Relaxed structures from a DFT study of CF3COOH adsorbed on amorphous SiO2 with 4.1 Si-CH3 per nm²

They can include metastable forms and reference structures, such as a clean host or a free molecule. Learned potentials proposed many of the starting structures, and made any amorphous part.

A slab (C8F3H25O56Si29), relaxed in r2SCAN+rVV10 with the first 34 atoms held:
121
Lattice="12.0481 0 0 -0.1842 12.0409 0 0 0 32" pbc="T T F"
H 6.495 8.504 5
H 1.397 2.37 5.221
H 5.891 4.253 5.189
H 11.44 11.547 5.236
O 0.269 11.591 5.618
O 0.771 2.226 5.933
O 8.161 3.645 6.092
H 10.633 4.226 6.212
Si 6.606 3.958 6.436
Si 6.571 8.685 6.449
Si 0.771 0.764 6.654
O 7.192 10.182 6.744
H 2.94 4.14 6.884
Si 9.444 3.98 7.027
O 5.941 2.668 7.147
O 7.549 7.546 7.092
O 5.076 8.57 7.086
O 2.237 0.405 7.21
O 6.488 5.182 7.481
O 9.145 0.083 7.704
O 11.695 0.874 7.784
O 9.067 5.368 7.81
O 3.884 10.753 7.875
O 9.703 2.679 7.951
Si 7.654 6.183 7.968
Si 7.948 10.878 8
Si 3.326 0.06 8.346
Si 10.2 1.178 8.301
Si 4.285 9.267 8.312
O 8.806 9.659 8.647
O 2.967 8.441 8.835
O 6.863 11.426 9.101
O 5.329 9.28 9.562
O 2.308 11.819 9.685
Si 2.99 4.305 8.338
O 2.957 5.897 8.505
O 4.468 1.167 8.662
Si 5.355 2.523 8.666
O 4.366 3.751 8.982
O 1.778 3.606 9.166
O 7.322 6.464 9.52
Si 2.834 7.038 9.614
O 6.518 2.632 9.811
O 10.35 1.088 9.901
Si 9.231 9.483 10.201
O 1.416 6.834 10.384
O 10.713 10.041 10.431
O 11.729 3.265 10.618
O 4.141 7.038 10.59
Si 1.301 3.34 10.694
O 9.046 7.973 10.712
Si 7.122 11.463 10.706
O 9.038 3.147 10.806
Si 10.454 2.328 10.942
Si 4.987 8.398 10.919
O 7.941 0.849 11.039
Si 7.591 2.417 11.01
Si 7.704 7.088 10.956
Si 2.034 0.324 11.131
O 8.215 10.36 11.092
O 2.002 1.958 11.224
O 0.346 11.865 11.362
O 6.432 7.966 11.513
O 1.7 4.602 11.667
Si 11.471 10.606 11.74
O 5.906 11.244 11.752
Si 1.203 6.153 11.857
O 3.999 9.261 11.867
O 8.055 5.968 12.041
O 0.362 9.364 12.177
O 2.814 11.672 12.238
O 10.718 1.754 12.418
O 7.093 2.724 12.528
O 11.781 6.147 12.56
O 1.982 7.227 12.821
Si 3.391 10.319 12.935
O 10.418 11.173 12.854
H 10.45 4.336 13.191
H 8.957 3.479 13.25
Si 1.177 8.567 13.329
Si 6.01 11.2 13.404
Si 10.303 0.623 13.502
Si 8.574 5.854 13.593
C 9.509 4.265 13.736
H 8.314 10.306 13.679
O 8.725 0.912 13.815
O 4.506 3.474 13.786
H 7.061 9.083 13.799
O 6.179 0.703 13.933
Si 7.367 1.826 13.884
O 9.697 7.026 13.91
O 2.276 9.608 13.871
O 4.57 10.702 13.95
F 1.272 2.938 14.076
Si 11.284 6.702 14.056
C 7.32 10.108 14.068
C 3.642 2.83 14.315
H 4.543 1.176 14.361
H 6.318 5.374 14.412
O 0.059 8.085 14.387
F 2.334 4.778 14.531
O 3.668 1.552 14.636
H 6.708 7.081 14.59
C 7.11 6.07 14.695
C 2.308 3.466 14.751
H 9.732 3.972 14.758
H 0.285 0.588 14.875
C 11.271 0.763 15.055
H 11.769 4.546 15.245
H 7.336 10.181 15.158
H 11.163 1.75 15.51
C 7.215 2.718 15.484
H 6.257 3.235 15.534
C 11.664 5.597 15.495
H 7.999 3.434 15.705
H 7.352 5.918 15.749
H 10.928 0.016 15.774
H 0.54 5.932 15.964
F 2.085 3.264 16.059
H 10.866 5.69 16.236
H 7.225 1.953 16.265

A slab (C8F3H25O56Si29), relaxed in r2SCAN+rVV10 with the first 34 atoms held:
121
Lattice="12.0481 0 0 -0.1842 12.0409 0 0 0 32" pbc="T T F"
H 6.495 8.504 5
H 1.397 2.37 5.221
H 5.891 4.253 5.189
H 11.44 11.547 5.236
O 0.269 11.591 5.618
O 0.771 2.226 5.933
O 8.161 3.645 6.092
H 10.633 4.226 6.212
Si 6.606 3.958 6.436
Si 6.571 8.685 6.449
Si 0.771 0.764 6.654
O 7.192 10.182 6.744
H 2.94 4.14 6.884
Si 9.444 3.98 7.027
O 5.941 2.668 7.147
O 7.549 7.546 7.092
O 5.076 8.57 7.086
O 2.237 0.405 7.21
O 6.488 5.182 7.481
O 9.145 0.083 7.704
O 11.695 0.874 7.784
O 9.067 5.368 7.81
O 3.884 10.753 7.875
O 9.703 2.679 7.951
Si 7.654 6.183 7.968
Si 7.948 10.878 8
Si 3.326 0.06 8.346
Si 10.2 1.178 8.301
Si 4.285 9.267 8.312
O 8.806 9.659 8.647
O 2.967 8.441 8.835
O 6.863 11.426 9.101
O 5.329 9.28 9.562
O 2.308 11.819 9.685
Si 2.998 4.303 8.334
O 2.991 5.898 8.477
O 4.469 1.164 8.658
Si 5.358 2.517 8.667
O 4.366 3.743 8.986
O 1.777 3.629 9.168
O 7.329 6.454 9.527
Si 2.855 7.029 9.59
O 6.513 2.621 9.816
O 10.333 1.086 9.901
Si 9.217 9.483 10.206
O 1.427 6.819 10.336
O 10.694 10.05 10.445
O 11.708 3.27 10.583
O 4.149 7.028 10.581
Si 1.279 3.336 10.684
O 9.039 7.971 10.718
Si 7.101 11.454 10.712
O 9.015 3.14 10.824
Si 10.438 2.331 10.936
Si 4.98 8.399 10.916
Si 7.57 2.405 11.031
Si 7.699 7.086 10.965
Si 2.026 0.32 11.13
O 7.923 0.837 11.064
O 8.197 10.352 11.096
O 1.976 1.954 11.212
O 0.338 11.859 11.35
O 6.421 7.962 11.512
O 1.66 4.592 11.678
Si 11.452 10.619 11.75
O 5.878 11.22 11.742
Si 1.175 6.15 11.796
O 3.96 9.247 11.844
O 8.044 5.99 12.079
O 0.331 9.362 12.187
O 2.79 11.664 12.248
O 10.736 1.77 12.407
O 11.722 6.209 12.419
O 7.05 2.718 12.541
O 1.947 7.194 12.802
Si 3.384 10.309 12.93
O 10.427 11.197 12.882
H 10.382 4.316 13.176
H 8.896 3.469 13.31
Si 1.172 8.552 13.302
Si 5.997 11.184 13.405
Si 10.324 0.662 13.519
Si 8.562 5.862 13.632
H 7.142 9.075 13.625
O 8.76 0.971 13.848
C 9.466 4.258 13.765
H 8.32 10.37 13.791
O 6.212 0.663 13.93
Si 7.347 1.805 13.901
O 2.264 9.582 13.861
O 4.566 10.652 13.943
Si 11.318 6.623 13.98
O 9.74 6.98 13.951
C 7.307 10.07 14.04
O 0.048 8.049 14.371
H 6.319 5.475 14.559
H 6.768 7.177 14.641
H 0.355 0.711 14.811
H 9.728 3.982 14.784
H -0.021 4.383 14.805
C 7.142 6.16 14.769
C 11.343 0.862 15.031
H 7.203 10.014 15.125
C -0.077 5.397 15.196
H 11.079 9.065 15.303
H 11.223 1.863 15.45
C 7.116 2.743 15.463
H 6.091 3.116 15.502
H 0.931 5.71 15.476
H 7.791 3.573 15.641
H 11.05 0.136 15.79
H 7.436 6.047 15.814
O 10.452 9.609 15.846
H 11.368 5.399 16.105
H 7.229 2.028 16.282
C 9.857 8.817 16.715
O 10.039 7.641 16.881
F 8.672 10.855 17.213
F 7.644 8.973 17.519
C 8.835 9.58 17.586
F 9.237 9.569 18.862

A slab (C8F3H25O56Si29), relaxed in r2SCAN+rVV10 with the first 34 atoms held:
121
Lattice="12.0481 0 0 -0.1842 12.0409 0 0 0 32" pbc="T T F"
H 6.495 8.504 5
H 1.397 2.37 5.221
H 5.891 4.253 5.189
H 11.44 11.547 5.236
O 0.269 11.591 5.618
O 0.771 2.226 5.933
O 8.161 3.645 6.092
H 10.633 4.226 6.212
Si 6.606 3.958 6.436
Si 6.571 8.685 6.449
Si 0.771 0.764 6.654
O 7.192 10.182 6.744
H 2.94 4.14 6.884
Si 9.444 3.98 7.027
O 5.941 2.668 7.147
O 7.549 7.546 7.092
O 5.076 8.57 7.086
O 2.237 0.405 7.21
O 6.488 5.182 7.481
O 9.145 0.083 7.704
O 11.695 0.874 7.784
O 9.067 5.368 7.81
O 3.884 10.753 7.875
O 9.703 2.679 7.951
Si 7.654 6.183 7.968
Si 7.948 10.878 8
Si 3.326 0.06 8.346
Si 10.2 1.178 8.301
Si 4.285 9.267 8.312
O 8.806 9.659 8.647
O 2.967 8.441 8.835
O 6.863 11.426 9.101
O 5.329 9.28 9.562
O 2.308 11.819 9.685
Si 2.998 4.303 8.334
O 2.991 5.898 8.477
O 4.469 1.164 8.658
Si 5.358 2.517 8.667
O 4.366 3.743 8.986
O 1.778 3.629 9.168
O 7.329 6.454 9.527
Si 2.854 7.029 9.59
O 6.513 2.621 9.817
O 10.333 1.086 9.901
Si 9.216 9.483 10.206
O 1.426 6.819 10.337
O 10.693 10.051 10.445
O 11.708 3.271 10.582
O 4.148 7.028 10.581
Si 1.279 3.336 10.684
O 9.039 7.971 10.718
Si 7.101 11.455 10.712
O 9.015 3.141 10.823
Si 10.438 2.332 10.935
Si 4.98 8.399 10.916
Si 7.57 2.404 11.031
Si 7.699 7.086 10.965
Si 2.026 0.321 11.13
O 7.924 0.837 11.064
O 8.196 10.352 11.097
O 1.976 1.955 11.212
O 0.337 11.86 11.349
O 6.421 7.962 11.512
O 1.659 4.592 11.678
Si 11.452 10.62 11.749
O 5.878 11.221 11.742
Si 1.174 6.15 11.797
O 3.96 9.247 11.844
O 8.043 5.989 12.079
O 0.333 9.364 12.185
O 2.79 11.664 12.248
O 10.736 1.771 12.406
O 11.722 6.208 12.421
O 7.052 2.717 12.542
O 1.946 7.195 12.803
Si 3.385 10.31 12.93
O 10.429 11.199 12.883
H 10.383 4.318 13.18
H 8.895 3.471 13.31
Si 1.172 8.554 13.301
Si 5.998 11.183 13.405
Si 10.327 0.664 13.52
Si 8.56 5.863 13.631
H 7.152 9.076 13.609
C 9.465 4.26 13.767
H 8.321 10.375 13.804
O 6.216 0.661 13.933
O 8.763 0.972 13.851
Si 7.35 1.804 13.903
O 9.738 6.983 13.949
O 2.264 9.583 13.861
O 4.566 10.653 13.943
Si 11.316 6.627 13.979
C 7.306 10.067 14.038
O 0.046 8.052 14.369
H 6.32 5.471 14.563
H 6.76 7.176 14.633
H 0.362 0.72 14.804
H 9.725 3.984 14.786
H -0.037 4.388 14.825
C 7.14 6.161 14.768
C 11.351 0.871 15.027
H 7.19 9.995 15.122
C -0.082 5.408 15.204
H 11.082 9.08 15.287
H 11.231 1.874 15.442
C 7.117 2.743 15.464
H 6.091 3.113 15.504
H 0.93 5.715 15.474
H 7.789 3.575 15.641
H 11.062 0.148 15.791
H 7.436 6.058 15.814
O 10.464 9.643 15.821
H 11.368 5.425 16.116
H 7.234 2.028 16.283
C 9.847 8.878 16.698
O 9.998 7.7 16.879
F 8.691 10.945 17.143
F 7.652 9.086 17.544
C 8.849 9.683 17.561
F 9.282 9.717 18.827

A slab (C8F3H25O56Si29), relaxed in r2SCAN+rVV10 with the first 34 atoms held:
121
Lattice="12.0481 0 0 -0.1842 12.0409 0 0 0 32" pbc="T T F"
H 6.495 8.504 5
H 1.397 2.37 5.221
H 5.891 4.253 5.189
H 11.44 11.547 5.236
O 0.269 11.591 5.618
O 0.771 2.226 5.933
O 8.161 3.645 6.092
H 10.633 4.226 6.212
Si 6.606 3.958 6.436
Si 6.571 8.685 6.449
Si 0.771 0.764 6.654
O 7.192 10.182 6.744
H 2.94 4.14 6.884
Si 9.444 3.98 7.027
O 5.941 2.668 7.147
O 7.549 7.546 7.092
O 5.076 8.57 7.086
O 2.237 0.405 7.21
O 6.488 5.182 7.481
O 9.145 0.083 7.704
O 11.695 0.874 7.784
O 9.067 5.368 7.81
O 3.884 10.753 7.875
O 9.703 2.679 7.951
Si 7.654 6.183 7.968
Si 7.948 10.878 8
Si 3.326 0.06 8.346
Si 10.2 1.178 8.301
Si 4.285 9.267 8.312
O 8.806 9.659 8.647
O 2.967 8.441 8.835
O 6.863 11.426 9.101
O 5.329 9.28 9.562
O 2.308 11.819 9.685
Si 2.987 4.3 8.336
O 2.953 5.891 8.506
O 4.468 1.167 8.659
Si 5.354 2.522 8.667
O 4.362 3.749 8.982
O 1.77 3.599 9.151
O 7.325 6.457 9.525
Si 2.84 7.038 9.607
O 6.506 2.631 9.822
O 10.328 1.077 9.9
Si 9.225 9.483 10.203
O 1.416 6.86 10.37
O 10.711 10.028 10.437
O 11.7 3.264 10.574
O 4.144 7.032 10.588
Si 1.27 3.329 10.672
O 9.04 7.973 10.715
Si 7.105 11.455 10.712
O 9.016 3.136 10.819
Si 10.436 2.323 10.933
Si 4.984 8.401 10.917
Si 7.567 2.411 11.032
Si 7.703 7.086 10.961
Si 2.025 0.318 11.131
O 7.914 0.843 11.064
O 8.211 10.361 11.091
O 1.967 1.951 11.211
O 0.341 11.846 11.35
O 6.424 7.958 11.515
O 1.645 4.602 11.641
Si 11.468 10.594 11.744
O 5.888 11.216 11.749
Si 1.167 6.154 11.816
O 3.974 9.247 11.857
O 8.062 5.981 12.06
O 0.359 9.346 12.181
O 2.792 11.662 12.247
O 10.743 1.754 12.4
O 7.065 2.729 12.549
O 11.731 6.207 12.474
O 1.969 7.179 12.835
Si 3.389 10.313 12.935
O 10.428 11.172 12.862
H 10.428 4.334 13.129
H 8.955 3.455 13.262
Si 1.172 8.551 13.33
Si 5.999 11.199 13.412
Si 10.33 0.634 13.498
Si 8.579 5.838 13.611
C 9.515 4.25 13.72
H 7.085 9.072 13.738
H 8.312 10.327 13.702
O 8.766 0.942 13.828
O 6.213 0.683 13.929
Si 7.371 1.804 13.901
O 2.28 9.575 13.87
Si 11.305 6.671 14.023
O 9.715 6.985 13.974
O 4.567 10.67 13.95
F 2.972 2.25 14.127
C 7.312 10.091 14.055
O 2.934 4.886 14.246
H 3.171 5.83 14.21
H 6.321 5.38 14.43
O 0.064 8.056 14.391
H 6.732 7.083 14.61
H 9.789 3.963 14.731
C 7.119 6.067 14.712
H 0.362 0.662 14.782
H 0.01 4.463 14.91
C 11.352 0.803 15.014
H 7.302 10.119 15.147
C 3.097 2.806 15.333
C 3.55 4.283 15.254
C 11.857 5.455 15.31
H 11.236 1.788 15.468
C 7.224 2.722 15.484
H 6.278 3.26 15.552
H 8.025 3.422 15.698
H 11.072 0.051 15.755
H 0.726 5.828 15.77
H 7.345 5.903 15.767
F 1.896 2.756 15.943
F 3.957 2.093 16.049
O 4.316 4.771 16.035
H 11.115 5.358 16.105
H 7.214 1.966 16.273
